Relaxed structures: CuBO2

In CuBO2, one B atom in 10 was replaced by Al, In or Pb. All runs used one cell of 40 atoms, in which the atoms and the lattice relaxed.

CuBO2 (I-42d), relaxed in r2SCAN:
{"group": "I-42d", "cell": {"a": 4.326, "c": 6.856}, "sites": [["B", "4b", 0, 0, 0.5], ["Cu", "4a", 0, 0, 0], ["O", "8d", 0.1306, 0.25, 0.625]]}

CuBO2 (I-42d), relaxed in r2SCAN+rVV10:
{"group": "I-42d", "cell": {"a": 4.313, "c": 6.844}, "sites": [["B", "4b", 0, 0, 0.5], ["Cu", "4a", 0, 0, 0], ["O", "8d", 0.1318, 0.25, 0.625]]}

Al substituting for B in CuBO2 (I-42d), 1 in 10, relaxed in r2SCAN:
{"group": "I-4", "cell": {"a": 9.72, "c": 7.017}, "sites": [["Al", "2b", 0, 0, 0.5], ["B", "2c", 0, 0.5, 0.25], ["B", "8g", 0.1013, 0.302, 0.9959], ["B", "8g", 0.1071, 0.7936, 0.7663], ["Cu", "2a", 0, 0, 0], ["Cu", "2d", 0, 0.5, 0.75], ["Cu", "8g", 0.089, 0.3015, 0.4979], ["Cu", "8g", 0.102, 0.7988, 0.2526], ["O", "8g", 0.0034, 0.3746, 0.1262], ["O", "8g", 0.0223, 0.1998, 0.8836], ["O", "8g", 0.0829, 0.1163, 0.3486], ["O", "8g", 0.099, 0.6705, 0.6362], ["O", "8g", 0.2127, 0.2309, 0.1088]]}

Al substituting for B in CuBO2 (I-42d), 1 in 10, relaxed in PBEsol:
{"group": "I-4", "cell": {"a": 9.653, "c": 7.059}, "sites": [["Al", "2d", 0, 0.5, 0.75], ["B", "2b", 0, 0, 0.5], ["B", "8g", 0.101, 0.1977, 0.2463], ["B", "8g", 0.1071, 0.7069, 0.017], ["Cu", "2a", 0, 0, 0], ["Cu", "2c", 0, 0.5, 0.25], ["Cu", "8g", 0.0888, 0.1991, 0.7481], ["Cu", "8g", 0.1018, 0.6999, 0.5065], ["O", "8g", 0.0014, 0.1261, 0.376], ["O", "8g", 0.0228, 0.3013, 0.134], ["O", "8g", 0.0823, 0.3821, 0.5969], ["O", "8g", 0.0976, 0.83, 0.8859], ["O", "8g", 0.2141, 0.2681, 0.359]]}

Al substituting for B in CuBO2 (I-42d), 1 in 10, relaxed in r2SCAN+rVV10:
{"group": "I-4", "cell": {"a": 9.689, "c": 7.005}, "sites": [["Al", "2b", 0, 0, 0.5], ["B", "2c", 0, 0.5, 0.25], ["B", "8g", 0.1014, 0.302, 0.996], ["B", "8g", 0.1071, 0.7936, 0.7663], ["Cu", "2a", 0, 0, 0], ["Cu", "2d", 0, 0.5, 0.75], ["Cu", "8g", 0.089, 0.3017, 0.4977], ["Cu", "8g", 0.1022, 0.7991, 0.2525], ["O", "8g", 0.0029, 0.3743, 0.1262], ["O", "8g", 0.0226, 0.1993, 0.8835], ["O", "8g", 0.0825, 0.1169, 0.3485], ["O", "8g", 0.0985, 0.6704, 0.6361], ["O", "8g", 0.2133, 0.231, 0.1087]]}

In substituting for B in CuBO2 (I-42d), 1 in 10, relaxed in r2SCAN:
{"group": "I-4", "cell": {"a": 9.75, "c": 7.187}, "sites": [["B", "2b", 0, 0, 0.5], ["B", "8g", 0.1027, 0.1952, 0.2428], ["B", "8g", 0.1106, 0.7105, 0.0324], ["Cu", "2a", 0, 0, 0], ["Cu", "2c", 0, 0.5, 0.25], ["Cu", "8g", 0.0786, 0.2057, 0.7505], ["Cu", "8g", 0.1047, 0.7046, 0.5093], ["In", "2d", 0, 0.5, 0.75], ["O", "8g", 0.01, 0.1238, 0.3762], ["O", "8g", 0.0209, 0.2969, 0.1404], ["O", "8g", 0.0847, 0.3683, 0.564], ["O", "8g", 0.0984, 0.8293, 0.8931], ["O", "8g", 0.223, 0.2668, 0.3436]]}

In substituting for B in CuBO2 (I-42d), 1 in 10, relaxed in PBEsol:
{"group": "I-4", "cell": {"a": 9.689, "c": 7.218}, "sites": [["B", "2c", 0, 0.5, 0.25], ["B", "8g", 0.1025, 0.3051, 0.9935], ["B", "8g", 0.1103, 0.789, 0.7821], ["Cu", "2a", 0, 0, 0], ["Cu", "2d", 0, 0.5, 0.75], ["Cu", "8g", 0.0788, 0.2942, 0.4988], ["Cu", "8g", 0.105, 0.7971, 0.2622], ["In", "2b", 0, 0, 0.5], ["O", "8g", 0.0074, 0.3754, 0.1259], ["O", "8g", 0.0216, 0.2019, 0.89], ["O", "8g", 0.0843, 0.1332, 0.3135], ["O", "8g", 0.097, 0.6703, 0.6423], ["O", "8g", 0.2238, 0.234, 0.0945]]}

In substituting for B in CuBO2 (I-42d), 1 in 10, relaxed in r2SCAN+rVV10:
{"group": "I-4", "cell": {"a": 9.718, "c": 7.169}, "sites": [["B", "2a", 0, 0, 0], ["B", "8g", 0.1029, 0.8047, 0.7428], ["B", "8g", 0.1106, 0.2895, 0.5322], ["Cu", "2b", 0, 0, 0.5], ["Cu", "2d", 0, 0.5, 0.75], ["Cu", "8g", 0.0785, 0.795, 0.2497], ["Cu", "8g", 0.1052, 0.2959, 0.0083], ["In", "2c", 0, 0.5, 0.25], ["O", "8g", 0.0091, 0.8758, 0.8761], ["O", "8g", 0.0213, 0.7023, 0.64], ["O", "8g", 0.0844, 0.6324, 0.0642], ["O", "8g", 0.098, 0.1705, 0.3931], ["O", "8g", 0.2234, 0.7333, 0.8435]]}

Pb substituting for B in CuBO2 (I-42d), 1 in 10, spin-polarized, relaxed in r2SCAN:
{"group": "I-4", "cell": {"a": 9.753, "c": 7.323}, "sites": [["B", "2b", 0, 0, 0.5], ["B", "8g", 0.105, 0.1936, 0.2402], ["B", "8g", 0.115, 0.7119, 0.0453], ["Cu", "2a", 0, 0, 0], ["Cu", "2c", 0, 0.5, 0.25], ["Cu", "8g", 0.0698, 0.2157, 0.7432], ["Cu", "8g", 0.1037, 0.7082, 0.5078], ["O", "8g", 0.0161, 0.1213, 0.3743], ["O", "8g", 0.0201, 0.2964, 0.1461], ["O", "8g", 0.0875, 0.3568, 0.5398], ["O", "8g", 0.0973, 0.8314, 0.9013], ["O", "8g", 0.2318, 0.2645, 0.33], ["Pb", "2d", 0, 0.5, 0.75]]}

Pb substituting for B in CuBO2 (I-42d), 1 in 10, spin-polarized, relaxed in PBEsol:
{"group": "I-4", "cell": {"a": 9.698, "c": 7.339}, "sites": [["B", "2a", 0, 0, 0], ["B", "8g", 0.1047, 0.8066, 0.741], ["B", "8g", 0.1143, 0.2875, 0.5427], ["Cu", "2b", 0, 0, 0.5], ["Cu", "2d", 0, 0.5, 0.75], ["Cu", "8g", 0.0717, 0.7871, 0.2413], ["Cu", "8g", 0.1043, 0.294, 0.0093], ["O", "8g", 0.0123, 0.8775, 0.874], ["O", "8g", 0.0211, 0.7027, 0.644], ["O", "8g", 0.0871, 0.6446, 0.0422], ["O", "8g", 0.096, 0.1691, 0.3987], ["O", "8g", 0.232, 0.736, 0.8326], ["Pb", "2c", 0, 0.5, 0.25]]}

Pb substituting for B in CuBO2 (I-42d), 1 in 10, spin-polarized, relaxed in r2SCAN+rVV10:
{"group": "I-4", "cell": {"a": 9.722, "c": 7.3}, "sites": [["B", "2c", 0, 0.5, 0.25], ["B", "8g", 0.1052, 0.3061, 0.9903], ["B", "8g", 0.1149, 0.7881, 0.7948], ["Cu", "2a", 0, 0, 0], ["Cu", "2d", 0, 0.5, 0.75], ["Cu", "8g", 0.0696, 0.2857, 0.4921], ["Cu", "8g", 0.1048, 0.7928, 0.2571], ["O", "8g", 0.0149, 0.3783, 0.1239], ["O", "8g", 0.0206, 0.2027, 0.8954], ["O", "8g", 0.0872, 0.144, 0.2902], ["O", "8g", 0.0971, 0.6686, 0.6514], ["O", "8g", 0.2321, 0.2354, 0.0797], ["Pb", "2b", 0, 0, 0.5]]}
